Relaxed structures from a DFT study of the etch step *NbCl3 + *Cl → NbCl4(g) (the Nb is an adatom, and takes Cl from the terrace) on Nb(110) with 0.8 Cl per nm² on its terrace

They can include metastable forms and reference structures, such as a clean host or a free molecule. Learned potentials proposed many of the starting structures, and made any amorphous part.

A slab (4 Cl and 65 Nb atoms), relaxed in r2SCAN+rVV10 with the first 32 atoms held:
69
Lattice="11.4108 0 0 -3.8036 10.7582 0 0 0 22.5" pbc="T T F"
Nb 0.951 1.345 6
Nb 3.804 1.345 6
Nb 6.656 1.345 6
Nb 9.509 1.345 6
Nb 0 4.034 6
Nb 2.853 4.034 6
Nb 5.705 4.034 6
Nb 8.558 4.034 6
Nb -0.951 6.724 6
Nb 1.902 6.724 6
Nb 4.755 6.724 6
Nb 7.607 6.724 6
Nb -1.902 9.413 6
Nb 0.951 9.413 6
Nb 3.804 9.413 6
Nb 6.656 9.413 6
Nb 0 0 8.329
Nb 2.853 0 8.329
Nb 5.705 0 8.329
Nb 8.558 0 8.329
Nb -0.951 2.69 8.329
Nb 1.902 2.69 8.329
Nb 4.755 2.69 8.329
Nb 7.607 2.69 8.329
Nb -1.902 5.379 8.329
Nb 0.951 5.379 8.329
Nb 3.804 5.379 8.329
Nb 6.656 5.379 8.329
Nb -2.853 8.069 8.329
Nb 0 8.069 8.329
Nb 2.853 8.069 8.329
Nb 5.705 8.069 8.329
Nb 0.953 1.342 10.635
Nb 3.793 1.319 10.625
Nb 6.648 1.35 10.642
Nb 9.517 1.341 10.616
Nb 1.866 6.733 10.647
Nb 4.739 6.739 10.601
Nb 3.784 9.472 10.595
Nb 0.014 4.027 10.693
Nb 2.843 4.018 10.666
Nb 5.741 4.009 10.687
Nb 8.582 4.028 10.694
Nb -0.959 6.729 10.699
Nb 7.624 6.707 10.705
Nb -1.916 9.408 10.663
Nb 0.926 9.424 10.664
Nb 6.634 9.425 10.661
Nb 3.758 5.361 12.793
Nb 8.512 0.03 12.916
Nb 11.375 0.04 12.867
Nb 5.619 0.082 12.911
Nb 1.921 2.619 12.949
Nb 4.789 2.589 12.932
Nb 7.706 2.595 12.916
Nb -1.854 5.359 12.888
Nb 5.592 8.138 12.869
Nb 2.785 8.152 12.901
Nb -0.982 10.753 12.898
Nb 10.479 2.613 12.99
Nb 6.741 5.322 13.03
Nb -0.12 8.13 12.992
Nb 8.532 8.054 12.971
Nb 1.004 5.422 13.095
Nb 4.222 6.913 14.777
Cl 0.459 3.674 14.873
Cl 5.098 4.304 14.869
Cl 6.849 7.13 14.949
Cl 1.53 7.207 15

A slab (4 Cl and 65 Nb atoms), relaxed in r2SCAN+rVV10 with the first 32 atoms held:
69
Lattice="11.4108 0 0 -3.8036 10.7582 0 0 0 22.5" pbc="T T F"
Nb 0.951 1.345 6
Nb 3.804 1.345 6
Nb 6.656 1.345 6
Nb 9.509 1.345 6
Nb 0 4.034 6
Nb 2.853 4.034 6
Nb 5.705 4.034 6
Nb 8.558 4.034 6
Nb -0.951 6.724 6
Nb 1.902 6.724 6
Nb 4.755 6.724 6
Nb 7.607 6.724 6
Nb -1.902 9.413 6
Nb 0.951 9.413 6
Nb 3.804 9.413 6
Nb 6.656 9.413 6
Nb 0 0 8.329
Nb 2.853 0 8.329
Nb 5.705 0 8.329
Nb 8.558 0 8.329
Nb -0.951 2.69 8.329
Nb 1.902 2.69 8.329
Nb 4.755 2.69 8.329
Nb 7.607 2.69 8.329
Nb -1.902 5.379 8.329
Nb 0.951 5.379 8.329
Nb 3.804 5.379 8.329
Nb 6.656 5.379 8.329
Nb -2.853 8.069 8.329
Nb 0 8.069 8.329
Nb 2.853 8.069 8.329
Nb 5.705 8.069 8.329
Nb 0.953 1.327 10.617
Nb 6.672 1.308 10.65
Nb 9.535 1.341 10.642
Nb 5.714 4.046 10.637
Nb -0.947 6.739 10.614
Nb -1.9 9.416 10.616
Nb 6.656 9.414 10.647
Nb 3.807 1.345 10.665
Nb 0.002 4.027 10.658
Nb 8.581 4.018 10.673
Nb 2.829 4.054 10.671
Nb 1.883 6.717 10.653
Nb 7.608 6.72 10.69
Nb 4.73 6.757 10.702
Nb 0.949 9.424 10.659
Nb 3.802 9.406 10.704
Nb 4.741 2.624 12.844
Nb -0.836 2.605 12.914
Nb 7.637 2.618 12.936
Nb 1.82 2.676 12.918
Nb -1.819 5.399 12.917
Nb 0.862 5.442 12.913
Nb 6.7 5.392 12.938
Nb -2.814 8.087 12.879
Nb -0.04 8.1 12.881
Nb -3.76 10.736 12.897
Nb -0.956 10.745 12.91
Nb 5.699 0.001 12.985
Nb 3.707 5.445 13.023
Nb 2.724 8.08 12.979
Nb 5.733 8.104 12.959
Nb 4.866 10.742 12.977
Nb 5.776 3.826 14.834
Cl 3.48 9.672 14.843
Cl 3.24 3.649 14.918
Cl 8.281 4.241 14.879
Cl 5.275 6.421 14.95

A slab (4 Cl and 65 Nb atoms), relaxed in r2SCAN+rVV10 with the first 32 atoms held:
69
Lattice="11.4108 0 0 -3.8036 10.7582 0 0 0 22.5" pbc="T T F"
Nb 0.951 1.345 6
Nb 3.804 1.345 6
Nb 6.656 1.345 6
Nb 9.509 1.345 6
Nb 0 4.034 6
Nb 2.853 4.034 6
Nb 5.705 4.034 6
Nb 8.558 4.034 6
Nb -0.951 6.724 6
Nb 1.902 6.724 6
Nb 4.755 6.724 6
Nb 7.607 6.724 6
Nb -1.902 9.413 6
Nb 0.951 9.413 6
Nb 3.804 9.413 6
Nb 6.656 9.413 6
Nb 0 0 8.329
Nb 2.853 0 8.329
Nb 5.705 0 8.329
Nb 8.558 0 8.329
Nb -0.951 2.69 8.329
Nb 1.902 2.69 8.329
Nb 4.755 2.69 8.329
Nb 7.607 2.69 8.329
Nb -1.902 5.379 8.329
Nb 0.951 5.379 8.329
Nb 3.804 5.379 8.329
Nb 6.656 5.379 8.329
Nb -2.853 8.069 8.329
Nb 0 8.069 8.329
Nb 2.853 8.069 8.329
Nb 5.705 8.069 8.329
Nb 0.946 1.335 10.627
Nb 3.8 1.337 10.638
Nb 0.005 4.028 10.598
Nb 4.746 6.72 10.631
Nb -1.891 9.426 10.624
Nb 3.777 9.437 10.602
Nb 9.512 1.338 10.689
Nb 6.664 1.355 10.67
Nb 2.853 4.038 10.675
Nb 5.722 4.012 10.693
Nb 8.565 4.019 10.698
Nb -0.954 6.728 10.663
Nb 1.87 6.736 10.676
Nb 7.635 6.705 10.676
Nb 0.939 9.421 10.658
Nb 6.653 9.416 10.666
Nb 1.879 2.644 12.842
Nb 5.703 8.142 12.831
Nb 5.641 0.047 12.911
Nb 4.785 2.65 12.943
Nb 7.659 2.629 12.943
Nb -1.805 5.321 12.915
Nb 0.861 5.342 12.929
Nb 3.754 5.368 12.937
Nb -2.779 8.099 12.925
Nb -0.106 8.135 12.926
Nb -0.971 10.751 12.911
Nb 0.049 0.007 12.951
Nb -0.881 2.726 12.966
Nb 6.715 5.33 13.018
Nb 2.831 8.152 12.956
Nb 4.666 10.702 12.983
Cl 9.825 1.107 14.8
Nb 4.674 6.927 14.825
Cl 5.186 4.319 14.941
Cl 2.156 6.52 14.881
Cl 7.218 7.115 14.905

A molecule (4 Cl and 1 Nb atoms, net moment 1 μB), relaxed in r2SCAN+rVV10:
5
pbc="F F F"
Nb 0.002 0 -0.001
Cl -1.755 0.166 1.43
Cl 1.756 -0.626 1.301
Cl -0.397 -1.505 -1.658
Cl 0.394 1.965 -1.073

A molecule (4 Cl and 1 Nb atoms, net moment 1 μB), relaxed in r2SCAN+rVV10:
5
pbc="F F F"
Nb 0.001 0 0.001
Cl 2.271 0.097 0.001
Cl -1.185 1.939 0.024
Cl -0.538 -1.048 1.944
Cl -0.55 -0.988 -1.971

A slab (4 Cl and 65 Nb atoms), relaxed in r2SCAN+rVV10 with the first 32 atoms held:
69
Lattice="11.4108 0 0 -3.8036 10.7582 0 0 0 22.5" pbc="T T F"
Nb 0.951 1.345 6
Nb 3.804 1.345 6
Nb 6.656 1.345 6
Nb 9.509 1.345 6
Nb 0 4.034 6
Nb 2.853 4.034 6
Nb 5.705 4.034 6
Nb 8.558 4.034 6
Nb -0.951 6.724 6
Nb 1.902 6.724 6
Nb 4.755 6.724 6
Nb 7.607 6.724 6
Nb -1.902 9.413 6
Nb 0.951 9.413 6
Nb 3.804 9.413 6
Nb 6.656 9.413 6
Nb 0 0 8.329
Nb 2.853 0 8.329
Nb 5.705 0 8.329
Nb 8.558 0 8.329
Nb -0.951 2.69 8.329
Nb 1.902 2.69 8.329
Nb 4.755 2.69 8.329
Nb 7.607 2.69 8.329
Nb -1.902 5.379 8.329
Nb 0.951 5.379 8.329
Nb 3.804 5.379 8.329
Nb 6.656 5.379 8.329
Nb -2.853 8.069 8.329
Nb 0 8.069 8.329
Nb 2.853 8.069 8.329
Nb 5.705 8.069 8.329
Nb 0.948 1.332 10.623
Nb -0.948 6.737 10.622
Nb -1.902 9.414 10.599
Nb 0.939 9.407 10.622
Nb 6.668 9.421 10.623
Nb 6.675 1.325 10.678
Nb 9.518 1.339 10.678
Nb 3.808 1.352 10.677
Nb 0 4.035 10.661
Nb 2.827 4.046 10.679
Nb 5.706 4.034 10.676
Nb 8.583 4.024 10.678
Nb 1.893 6.73 10.678
Nb 4.736 6.744 10.679
Nb 7.603 6.718 10.677
Nb 3.803 9.414 10.661
Nb -0.841 2.62 12.921
Nb 4.714 2.633 12.94
Nb 1.833 2.679 12.918
Nb -1.833 5.391 12.917
Nb 0.841 5.45 12.921
Nb 6.696 5.436 12.94
Nb -2.827 8.105 12.869
Nb -0.046 8.101 12.904
Nb 2.75 8.149 12.921
Nb 5.693 8.138 12.918
Nb -3.757 10.726 12.905
Nb -0.976 10.722 12.869
Nb 1.914 10.69 12.918
Nb 4.857 10.679 12.921
Nb 7.672 2.644 13.02
Nb 3.739 5.425 13.021
Nb 5.705 4.035 14.914
Cl 6.227 1.543 14.954
Cl 3.183 3.696 14.955
Cl 8.228 4.374 14.954
Cl 5.184 6.526 14.955

A slab (4 Cl and 65 Nb atoms), relaxed in r2SCAN+rVV10 with the first 32 atoms held:
69
Lattice="11.4108 0 0 -3.8036 10.7582 0 0 0 22.5" pbc="T T F"
Nb 0.951 1.345 6
Nb 3.804 1.345 6
Nb 6.656 1.345 6
Nb 9.509 1.345 6
Nb 0 4.034 6
Nb 2.853 4.034 6
Nb 5.705 4.034 6
Nb 8.558 4.034 6
Nb -0.951 6.724 6
Nb 1.902 6.724 6
Nb 4.755 6.724 6
Nb 7.607 6.724 6
Nb -1.902 9.413 6
Nb 0.951 9.413 6
Nb 3.804 9.413 6
Nb 6.656 9.413 6
Nb 0 0 8.329
Nb 2.853 0 8.329
Nb 5.705 0 8.329
Nb 8.558 0 8.329
Nb -0.951 2.69 8.329
Nb 1.902 2.69 8.329
Nb 4.755 2.69 8.329
Nb 7.607 2.69 8.329
Nb -1.902 5.379 8.329
Nb 0.951 5.379 8.329
Nb 3.804 5.379 8.329
Nb 6.656 5.379 8.329
Nb -2.853 8.069 8.329
Nb 0 8.069 8.329
Nb 2.853 8.069 8.329
Nb 5.705 8.069 8.329
Nb 0.942 1.343 10.618
Nb 9.523 1.347 10.618
Nb 0.008 4.015 10.63
Nb 2.825 4.022 10.637
Nb 5.734 4.005 10.645
Nb 4.763 6.769 10.592
Nb 3.786 9.454 10.648
Nb 3.797 1.35 10.671
Nb 6.656 1.333 10.651
Nb 8.585 4.022 10.656
Nb -0.961 6.731 10.685
Nb 1.859 6.728 10.671
Nb 7.632 6.702 10.717
Nb -1.911 9.419 10.662
Nb 0.929 9.423 10.709
Nb 6.647 9.418 10.704
Nb 3.779 5.338 12.726
Nb 2.778 0.036 12.891
Nb 8.566 0.035 12.933
Nb -0.005 0.06 12.9
Nb 5.614 0.102 12.924
Nb -0.889 2.646 12.905
Nb 7.669 2.635 12.901
Nb -1.813 5.308 12.898
Nb -2.835 8.071 12.946
Nb 4.842 2.635 12.955
Nb 1.862 2.721 13.005
Nb 6.724 5.264 12.952
Nb 0.866 5.356 13
Nb 5.638 8.046 12.958
Nb -0.106 8.114 12.974
Nb 2.774 8.127 13
Nb 4.194 6.606 14.843
Cl 3.428 3.853 14.891
Cl 4.215 9.176 14.935
Cl 6.764 6.801 15.014
Cl 1.525 6.932 15.011

A slab (4 Cl and 65 Nb atoms), relaxed in r2SCAN+rVV10 with the first 32 atoms held:
69
Lattice="11.4108 0 0 -3.8036 10.7582 0 0 0 22.5" pbc="T T F"
Nb 0.951 1.345 6
Nb 3.804 1.345 6
Nb 6.656 1.345 6
Nb 9.509 1.345 6
Nb 0 4.034 6
Nb 2.853 4.034 6
Nb 5.705 4.034 6
Nb 8.558 4.034 6
Nb -0.951 6.724 6
Nb 1.902 6.724 6
Nb 4.755 6.724 6
Nb 7.607 6.724 6
Nb -1.902 9.413 6
Nb 0.951 9.413 6
Nb 3.804 9.413 6
Nb 6.656 9.413 6
Nb 0 0 8.329
Nb 2.853 0 8.329
Nb 5.705 0 8.329
Nb 8.558 0 8.329
Nb -0.951 2.69 8.329
Nb 1.902 2.69 8.329
Nb 4.755 2.69 8.329
Nb 7.607 2.69 8.329
Nb -1.902 5.379 8.329
Nb 0.951 5.379 8.329
Nb 3.804 5.379 8.329
Nb 6.656 5.379 8.329
Nb -2.853 8.069 8.329
Nb 0 8.069 8.329
Nb 2.853 8.069 8.329
Nb 5.705 8.069 8.329
Nb 0.955 1.342 10.614
Nb 9.526 1.351 10.624
Nb 0 4.017 10.623
Nb 1.854 6.721 10.632
Nb 4.738 6.735 10.622
Nb 3.79 9.459 10.631
Nb 3.798 1.343 10.652
Nb 6.641 1.345 10.671
Nb 2.835 4.039 10.659
Nb 5.733 4.016 10.701
Nb 8.572 4.024 10.675
Nb -0.956 6.737 10.671
Nb 7.633 6.703 10.701
Nb -1.902 9.419 10.652
Nb 0.938 9.423 10.697
Nb 6.646 9.429 10.659
Nb 3.742 5.383 12.838
Nb 5.681 8.126 12.837
Nb 2.812 0.029 12.9
Nb 11.39 0.052 12.888
Nb -0.884 2.642 12.905
Nb 7.696 2.608 12.886
Nb 1.845 2.692 12.888
Nb -1.796 5.322 12.885
Nb 8.569 0.029 12.985
Nb 5.606 0.097 12.976
Nb 4.775 2.658 12.951
Nb 0.927 5.359 12.985
Nb -2.815 8.059 12.951
Nb -0.124 8.13 12.976
Nb 2.801 8.105 12.951
Nb 6.742 5.318 13.051
Nb 4.332 7.023 14.826
Cl 5.08 4.476 14.933
Cl 1.521 6.959 14.944
Cl 6.984 7.167 14.932
Cl 3.455 9.695 14.945
